Relaxed structures from a DFT study of HNEt2 adsorbed on bare Cu(111)

They can include metastable forms and reference structures, such as a clean host or a free molecule. Learned potentials proposed many of the starting structures, and made any amorphous part.

A slab (C4Cu64H11N), relaxed in r2SCAN+rVV10 with the first 32 atoms held:
80
Lattice="10.07 0 0 -5.035 8.7209 0 0 0 27" pbc="T T F"
Cu 0 1.454 5
Cu 2.518 1.454 5
Cu 5.035 1.454 5
Cu 7.553 1.454 5
Cu -1.259 3.634 5
Cu 1.259 3.634 5
Cu 3.776 3.634 5
Cu 6.294 3.634 5
Cu -2.518 5.814 5
Cu 0 5.814 5
Cu 2.518 5.814 5
Cu 5.035 5.814 5
Cu -3.776 7.994 5
Cu -1.259 7.994 5
Cu 1.259 7.994 5
Cu 3.776 7.994 5
Cu 1.259 0.727 7.056
Cu 3.776 0.727 7.056
Cu 6.294 0.727 7.056
Cu 8.811 0.727 7.056
Cu 0 2.907 7.056
Cu 2.518 2.907 7.056
Cu 5.035 2.907 7.056
Cu 7.553 2.907 7.056
Cu -1.259 5.087 7.056
Cu 1.259 5.087 7.056
Cu 3.776 5.087 7.056
Cu 6.294 5.087 7.056
Cu -2.518 7.267 7.056
Cu 0 7.267 7.056
Cu 2.518 7.267 7.056
Cu 5.035 7.267 7.056
Cu 2.482 0.022 9.087
Cu 5.003 0.021 9.089
Cu 7.516 0.021 9.093
Cu 10.03 0.02 9.085
Cu 1.222 2.2 9.096
Cu 3.74 2.2 9.099
Cu 6.259 2.2 9.092
Cu 8.774 2.201 9.092
Cu -0.036 4.381 9.092
Cu 2.482 4.383 9.094
Cu 4.999 4.381 9.092
Cu 7.514 4.404 9.133
Cu -1.314 6.552 9.129
Cu 1.224 6.565 9.088
Cu 3.74 6.565 9.088
Cu 6.276 6.551 9.129
Cu -0.045 1.477 11.129
Cu 2.471 1.483 11.136
Cu 4.99 1.479 11.136
Cu 7.506 1.475 11.125
Cu -1.292 3.642 11.109
Cu 6.234 3.64 11.108
Cu 1.22 3.657 11.125
Cu 3.725 3.658 11.13
Cu -0.018 5.84 11.102
Cu 2.472 5.842 11.13
Cu 4.965 5.838 11.102
Cu -3.829 8.048 11.097
Cu -1.296 8.046 11.098
Cu 1.215 8.022 11.128
Cu 3.73 8.023 11.124
Cu -2.559 5.83 11.319
H -1.437 3.604 13.415
N -2.576 6.068 13.433
H -2.564 7.089 13.427
H 5.419 6.082 13.478
H -0.503 5.977 13.563
H 6.141 4.569 13.983
C 6.228 5.654 14.081
C -1.356 5.635 14.16
C -1.283 4.139 14.362
H -0.294 3.865 14.731
H -2.027 3.775 15.073
H -1.296 6.148 15.128
C 6.08 6.098 15.526
H -3.872 7.181 15.615
H 5.081 5.841 15.884
H 6.803 5.618 16.187

A slab (C4Cu64H11N), relaxed in r2SCAN+rVV10 with the first 32 atoms held:
80
Lattice="10.07 0 0 -5.035 8.7209 0 0 0 27" pbc="T T F"
Cu 0 1.454 5
Cu 2.518 1.454 5
Cu 5.035 1.454 5
Cu 7.553 1.454 5
Cu -1.259 3.634 5
Cu 1.259 3.634 5
Cu 3.776 3.634 5
Cu 6.294 3.634 5
Cu -2.518 5.814 5
Cu 0 5.814 5
Cu 2.518 5.814 5
Cu 5.035 5.814 5
Cu -3.776 7.994 5
Cu -1.259 7.994 5
Cu 1.259 7.994 5
Cu 3.776 7.994 5
Cu 1.259 0.727 7.056
Cu 3.776 0.727 7.056
Cu 6.294 0.727 7.056
Cu 8.811 0.727 7.056
Cu 0 2.907 7.056
Cu 2.518 2.907 7.056
Cu 5.035 2.907 7.056
Cu 7.553 2.907 7.056
Cu -1.259 5.087 7.056
Cu 1.259 5.087 7.056
Cu 3.776 5.087 7.056
Cu 6.294 5.087 7.056
Cu -2.518 7.267 7.056
Cu 0 7.267 7.056
Cu 2.518 7.267 7.056
Cu 5.035 7.267 7.056
Cu 2.483 0.024 9.089
Cu 5.018 0.011 9.136
Cu 7.494 0.011 9.13
Cu 10.033 0.025 9.086
Cu 1.219 2.203 9.092
Cu 3.737 2.199 9.084
Cu 6.259 2.203 9.087
Cu 8.779 2.203 9.089
Cu -0.035 4.382 9.093
Cu 2.478 4.382 9.089
Cu 4.998 4.38 9.094
Cu 7.517 4.381 9.097
Cu -1.295 6.561 9.093
Cu 1.218 6.587 9.137
Cu 3.74 6.563 9.088
Cu 6.26 6.564 9.092
Cu -0.045 1.482 11.13
Cu 2.467 1.486 11.114
Cu 4.984 1.509 11.095
Cu 7.517 1.502 11.1
Cu -1.304 3.66 11.136
Cu 1.212 3.659 11.128
Cu 3.729 3.66 11.122
Cu 6.249 3.666 11.13
Cu -2.568 5.837 11.128
Cu -0.059 5.824 11.118
Cu 2.482 5.826 11.102
Cu 4.999 5.838 11.114
Cu -3.827 8.023 11.122
Cu -1.325 8.013 11.105
Cu 3.751 8.025 11.101
Cu 1.207 8.012 11.363
H 3.099 6.076 13.273
H -1.401 8.082 13.336
H 5.307 1.305 13.443
N 1.312 8.211 13.515
H 2.21 8.694 13.532
H 0.707 6.265 14.02
C 5.357 0.429 14.103
C 2.842 6.405 14.289
C -1.05 8.539 14.273
C 1.452 6.993 14.352
H 3.264 0.593 14.541
H 3.599 7.13 14.6
H 2.913 5.531 14.938
H -1.07 7.767 15.043
H 5.731 0.775 15.078
H 1.218 7.255 15.392

A slab (C4Cu64H11N), relaxed in r2SCAN+rVV10 with the first 32 atoms held:
80
Lattice="10.07 0 0 -5.035 8.7209 0 0 0 27" pbc="T T F"
Cu 0 1.454 5
Cu 2.518 1.454 5
Cu 5.035 1.454 5
Cu 7.553 1.454 5
Cu -1.259 3.634 5
Cu 1.259 3.634 5
Cu 3.776 3.634 5
Cu 6.294 3.634 5
Cu -2.518 5.814 5
Cu 0 5.814 5
Cu 2.518 5.814 5
Cu 5.035 5.814 5
Cu -3.776 7.994 5
Cu -1.259 7.994 5
Cu 1.259 7.994 5
Cu 3.776 7.994 5
Cu 1.259 0.727 7.056
Cu 3.776 0.727 7.056
Cu 6.294 0.727 7.056
Cu 8.811 0.727 7.056
Cu 0 2.907 7.056
Cu 2.518 2.907 7.056
Cu 5.035 2.907 7.056
Cu 7.553 2.907 7.056
Cu -1.259 5.087 7.056
Cu 1.259 5.087 7.056
Cu 3.776 5.087 7.056
Cu 6.294 5.087 7.056
Cu -2.518 7.267 7.056
Cu 0 7.267 7.056
Cu 2.518 7.267 7.056
Cu 5.035 7.267 7.056
Cu 2.479 0.02 9.09
Cu 4.996 0.021 9.091
Cu 7.52 0.019 9.086
Cu 10.034 0.019 9.089
Cu 1.22 2.203 9.086
Cu 3.738 2.202 9.094
Cu 6.258 2.204 9.094
Cu 8.777 2.202 9.089
Cu -0.038 4.405 9.132
Cu 2.483 4.381 9.086
Cu 4.997 4.384 9.097
Cu 7.514 4.383 9.094
Cu -1.276 6.548 9.139
Cu 1.201 6.55 9.133
Cu 3.74 6.563 9.089
Cu 6.257 6.563 9.091
Cu -0.042 1.474 11.113
Cu 2.469 1.484 11.124
Cu 4.989 1.49 11.12
Cu 7.505 1.478 11.122
Cu -1.319 3.649 11.099
Cu 1.231 3.647 11.102
Cu 3.732 3.66 11.135
Cu 6.24 3.66 11.131
Cu -2.59 5.838 11.118
Cu 2.495 5.833 11.104
Cu 4.987 5.842 11.134
Cu -3.828 8.021 11.124
Cu -1.316 8.039 11.105
Cu 1.227 8.039 11.094
Cu 3.734 8.02 11.124
Cu -0.059 5.842 11.362
H -1.018 3.29 13.263
H -1.198 8.202 13.335
N 0.127 5.834 13.517
H 1.291 7.571 13.451
H 0.953 5.238 13.551
H -1.898 5.531 13.988
C 0.525 7.138 14.107
C -0.848 3.67 14.28
C -0.923 5.177 14.336
C -0.633 8.097 14.272
H 4.777 0.367 14.531
H 0.129 3.303 14.607
H -1.616 3.23 14.918
H -1.332 7.777 15.046
H 0.995 6.957 15.084
H -0.807 5.503 15.379

A slab (C4Cu64H11N), relaxed in r2SCAN+rVV10 with the first 32 atoms held:
80
Lattice="10.07 0 0 -5.035 8.7209 0 0 0 27" pbc="T T F"
Cu 0 1.454 5
Cu 2.518 1.454 5
Cu 5.035 1.454 5
Cu 7.553 1.454 5
Cu -1.259 3.634 5
Cu 1.259 3.634 5
Cu 3.776 3.634 5
Cu 6.294 3.634 5
Cu -2.518 5.814 5
Cu 0 5.814 5
Cu 2.518 5.814 5
Cu 5.035 5.814 5
Cu -3.776 7.994 5
Cu -1.259 7.994 5
Cu 1.259 7.994 5
Cu 3.776 7.994 5
Cu 1.259 0.727 7.056
Cu 3.776 0.727 7.056
Cu 6.294 0.727 7.056
Cu 8.811 0.727 7.056
Cu 0 2.907 7.056
Cu 2.518 2.907 7.056
Cu 5.035 2.907 7.056
Cu 7.553 2.907 7.056
Cu -1.259 5.087 7.056
Cu 1.259 5.087 7.056
Cu 3.776 5.087 7.056
Cu 6.294 5.087 7.056
Cu -2.518 7.267 7.056
Cu 0 7.267 7.056
Cu 2.518 7.267 7.056
Cu 5.035 7.267 7.056
Cu 2.477 0.019 9.085
Cu 5 0.021 9.089
Cu 7.52 0.021 9.089
Cu 10.031 0.02 9.092
Cu 1.22 2.202 9.087
Cu 3.739 2.201 9.094
Cu 6.258 2.202 9.098
Cu 8.776 2.199 9.09
Cu -0.039 4.404 9.133
Cu 2.482 4.382 9.09
Cu 5 4.384 9.095
Cu 7.514 4.381 9.09
Cu -1.277 6.55 9.133
Cu 1.202 6.551 9.13
Cu 3.74 6.564 9.091
Cu 6.257 6.564 9.089
Cu -0.047 1.476 11.121
Cu 2.47 1.48 11.122
Cu 4.99 1.487 11.128
Cu 7.506 1.478 11.135
Cu -1.325 3.641 11.105
Cu 1.229 3.644 11.101
Cu 3.737 3.659 11.124
Cu 6.242 3.659 11.134
Cu -2.589 5.833 11.107
Cu 2.494 5.84 11.109
Cu 4.987 5.842 11.133
Cu -3.827 8.021 11.12
Cu -1.314 8.047 11.093
Cu 1.226 8.042 11.102
Cu 3.732 8.021 11.132
Cu -0.045 5.834 11.33
H -0.812 7.87 13.293
H 1.442 3.625 13.38
N -0.036 5.928 13.467
H -1.051 4.095 13.572
H 0.936 6.181 13.642
H -1.915 6.682 13.974
C -0.878 7.028 13.997
C -0.307 4.642 14.162
C 0.948 3.821 14.342
H 0.712 2.852 14.784
H 1.669 4.332 14.986
H -0.757 4.844 15.14
H 0.557 7.903 15.35
C -0.462 7.508 15.377
H -1.122 8.314 15.703
H -0.505 6.717 16.127

A slab (C4Cu64H11N), relaxed in r2SCAN+rVV10 with the first 32 atoms held:
80
Lattice="10.07 0 0 -5.035 8.7209 0 0 0 27" pbc="T T F"
Cu 0 1.454 5
Cu 2.518 1.454 5
Cu 5.035 1.454 5
Cu 7.553 1.454 5
Cu -1.259 3.634 5
Cu 1.259 3.634 5
Cu 3.776 3.634 5
Cu 6.294 3.634 5
Cu -2.518 5.814 5
Cu 0 5.814 5
Cu 2.518 5.814 5
Cu 5.035 5.814 5
Cu -3.776 7.994 5
Cu -1.259 7.994 5
Cu 1.259 7.994 5
Cu 3.776 7.994 5
Cu 1.259 0.727 7.056
Cu 3.776 0.727 7.056
Cu 6.294 0.727 7.056
Cu 8.811 0.727 7.056
Cu 0 2.907 7.056
Cu 2.518 2.907 7.056
Cu 5.035 2.907 7.056
Cu 7.553 2.907 7.056
Cu -1.259 5.087 7.056
Cu 1.259 5.087 7.056
Cu 3.776 5.087 7.056
Cu 6.294 5.087 7.056
Cu -2.518 7.267 7.056
Cu 0 7.267 7.056
Cu 2.518 7.267 7.056
Cu 5.035 7.267 7.056
Cu 2.479 0.024 9.101
Cu 4.998 0.022 9.095
Cu 7.516 0.022 9.098
Cu 10.034 0.021 9.096
Cu 1.223 2.203 9.105
Cu 3.736 2.2 9.101
Cu 6.258 2.204 9.094
Cu 8.775 2.203 9.097
Cu -0.036 4.381 9.101
Cu 2.476 4.38 9.102
Cu 5.003 4.385 9.09
Cu 7.515 4.384 9.095
Cu -1.298 6.562 9.092
Cu 1.221 6.562 9.096
Cu 3.742 6.564 9.097
Cu 6.257 6.561 9.096
Cu -0.058 1.475 11.121
Cu 2.47 1.476 11.145
Cu 4.998 1.482 11.12
Cu 7.505 1.482 11.131
Cu -1.315 3.662 11.124
Cu 1.206 3.664 11.144
Cu 3.744 3.67 11.107
Cu 6.247 3.663 11.131
Cu -2.565 5.842 11.13
Cu -0.051 5.848 11.122
Cu 2.475 5.849 11.121
Cu 4.99 5.841 11.133
Cu -3.827 8.015 11.125
Cu -1.303 8.016 11.122
Cu 1.213 8.023 11.127
Cu 3.729 8.022 11.132
H 2.54 1.556 13.161
H 1.269 3.668 13.167
H 4.963 1.6 13.867
H 2.464 5.782 13.857
H 3.614 3.635 14.018
H 4.171 0.068 14.235
C 2.844 1.764 14.237
C 1.602 3.842 14.24
H 0.742 5.817 14.232
C 4.193 1.129 14.489
N 2.846 3.174 14.502
C 1.686 5.331 14.485
H 2.058 1.293 14.836
H 0.817 3.378 14.846
H 4.484 1.24 15.534
H 1.926 5.539 15.529

The free adsorbate (C4H11N), relaxed in r2SCAN+rVV10:
16
C4H11N
C 1.382 -1.349 -0.211
C 1.25 0.161 -0.311
N 0.04 0.556 -1.028
C -1.221 0.202 -0.385
C -1.418 0.707 1.044
H 0.612 -1.781 0.43
H 1.296 -1.805 -1.199
H 2.349 -1.616 0.215
H 1.316 0.596 0.7
H 2.096 0.56 -0.876
H 0.061 1.556 -1.184
H -1.32 -0.887 -0.404
H -2.021 0.587 -1.022
H -2.415 0.449 1.407
H -0.694 0.27 1.733
H -1.313 1.794 1.092

A slab (C4Cu64H11N), relaxed in rev-vdW-DF2 with the first 32 atoms held:
80
Lattice="10.204 0 0 -5.102 8.8369 0 0 0 27.3591" pbc="T T F"
Cu 0 1.473 5.066
Cu 2.551 1.473 5.066
Cu 5.102 1.473 5.066
Cu 7.653 1.473 5.066
Cu -1.276 3.682 5.066
Cu 1.276 3.682 5.066
Cu 3.826 3.682 5.066
Cu 6.378 3.682 5.066
Cu -2.551 5.891 5.066
Cu 0 5.891 5.066
Cu 2.551 5.891 5.066
Cu 5.102 5.891 5.066
Cu -3.826 8.1 5.066
Cu -1.276 8.1 5.066
Cu 1.276 8.1 5.066
Cu 3.826 8.1 5.066
Cu 1.276 0.737 7.15
Cu 3.826 0.737 7.15
Cu 6.378 0.737 7.15
Cu 8.928 0.737 7.15
Cu 0 2.946 7.15
Cu 2.551 2.946 7.15
Cu 5.102 2.946 7.15
Cu 7.653 2.946 7.15
Cu -1.276 5.155 7.15
Cu 1.276 5.155 7.15
Cu 3.826 5.155 7.15
Cu 6.378 5.155 7.15
Cu -2.551 7.364 7.15
Cu 0 7.364 7.15
Cu 2.552 7.364 7.15
Cu 5.102 7.364 7.15
Cu 2.518 0.02 9.206
Cu 5.072 0.019 9.208
Cu 7.619 0.019 9.213
Cu 10.167 0.018 9.204
Cu 1.242 2.227 9.215
Cu 3.793 2.227 9.217
Cu 6.346 2.225 9.209
Cu 8.893 2.228 9.21
Cu -0.033 4.437 9.209
Cu 2.518 4.439 9.213
Cu 5.069 4.436 9.209
Cu -1.33 6.636 9.249
Cu 1.243 6.65 9.205
Cu 6.363 6.636 9.248
Cu 3.792 6.651 9.205
Cu 7.617 4.462 9.253
Cu -0.013 5.915 11.245
Cu 5.035 5.911 11.242
Cu -1.308 8.147 11.246
Cu -3.875 8.15 11.244
Cu -0.041 1.493 11.278
Cu 2.51 1.498 11.285
Cu 5.062 1.494 11.283
Cu 7.613 1.491 11.276
Cu -1.304 3.687 11.254
Cu 1.242 3.703 11.273
Cu 3.78 3.702 11.277
Cu 6.323 3.683 11.253
Cu 2.51 5.916 11.279
Cu 1.237 8.124 11.277
Cu 3.786 8.125 11.274
Cu -2.587 5.898 11.481
H -1.251 3.797 13.633
H 5.476 5.959 13.629
N -2.65 6.149 13.623
H -2.731 7.176 13.594
H -0.57 6.259 13.77
H 6.339 4.532 14.2
C 6.319 5.631 14.264
C -1.398 5.839 14.367
C -1.181 4.353 14.586
H -0.173 4.182 14.991
H -1.909 3.918 15.287
H -1.396 6.368 15.338
C 6.092 6.104 15.696
H -4.112 7.204 15.751
H 5.111 5.752 16.046
H 6.852 5.723 16.392

A slab (C4Cu64H11N), relaxed in vdW-DF2 with the first 32 atoms held:
80
Lattice="10.6168 0 0 -5.3084 9.1944 0 0 0 28.4661" pbc="T T F"
Cu 0 1.533 5.271
Cu 2.655 1.533 5.271
Cu 5.308 1.533 5.271
Cu 7.963 1.533 5.271
Cu -1.327 3.831 5.271
Cu 1.327 3.831 5.271
Cu 3.981 3.831 5.271
Cu 6.636 3.831 5.271
Cu -2.655 6.13 5.271
Cu 0 6.13 5.271
Cu 2.655 6.13 5.271
Cu 5.308 6.13 5.271
Cu -3.981 8.428 5.271
Cu -1.327 8.428 5.271
Cu 1.327 8.428 5.271
Cu 3.981 8.428 5.271
Cu 1.327 0.766 7.439
Cu 3.981 0.766 7.439
Cu 6.636 0.766 7.439
Cu 9.289 0.766 7.439
Cu 0 3.065 7.439
Cu 2.655 3.065 7.439
Cu 5.308 3.065 7.439
Cu 7.963 3.065 7.439
Cu -1.327 5.363 7.439
Cu 1.327 5.363 7.439
Cu 3.981 5.363 7.439
Cu 6.636 5.363 7.439
Cu -2.655 7.662 7.439
Cu 0 7.662 7.439
Cu 2.655 7.662 7.439
Cu 5.308 7.662 7.439
Cu 2.632 0.013 9.575
Cu 5.289 0.013 9.576
Cu 7.938 0.012 9.584
Cu 10.589 0.011 9.572
Cu 1.303 2.311 9.585
Cu 3.957 2.312 9.588
Cu 6.614 2.31 9.579
Cu 9.264 2.309 9.575
Cu -0.023 4.61 9.576
Cu 2.631 4.611 9.585
Cu 5.285 4.608 9.578
Cu 7.935 4.641 9.634
Cu -3.982 6.897 9.626
Cu -1.375 6.896 9.63
Cu 1.305 6.912 9.574
Cu 3.956 6.913 9.574
Cu -0.025 1.542 11.743
Cu 2.63 1.549 11.749
Cu 5.286 1.544 11.746
Cu 7.938 1.538 11.737
Cu -1.335 3.817 11.702
Cu 1.31 3.84 11.74
Cu 3.951 3.841 11.745
Cu 6.593 3.822 11.719
Cu 0.009 6.139 11.705
Cu 2.631 6.144 11.745
Cu 5.254 6.137 11.697
Cu 1.306 8.44 11.742
Cu 3.956 8.442 11.737
Cu -4.013 8.472 11.701
Cu -1.34 8.469 11.706
Cu -2.673 6.117 11.987
H -2.527 7.418 14.218
H -1.696 3.81 14.302
N -2.659 6.406 14.272
H 5.877 6.629 14.292
H -0.592 6.105 14.423
H 6.439 5.095 14.925
C 6.63 6.169 14.936
C -1.473 5.856 15.021
C -1.541 4.342 15.245
H -0.596 3.997 15.671
H -2.342 4.061 15.932
H -1.366 6.369 15.985
C 6.502 6.737 16.36
H -3.908 7.811 16.371
H 5.48 6.589 16.718
H -3.44 6.25 17.066
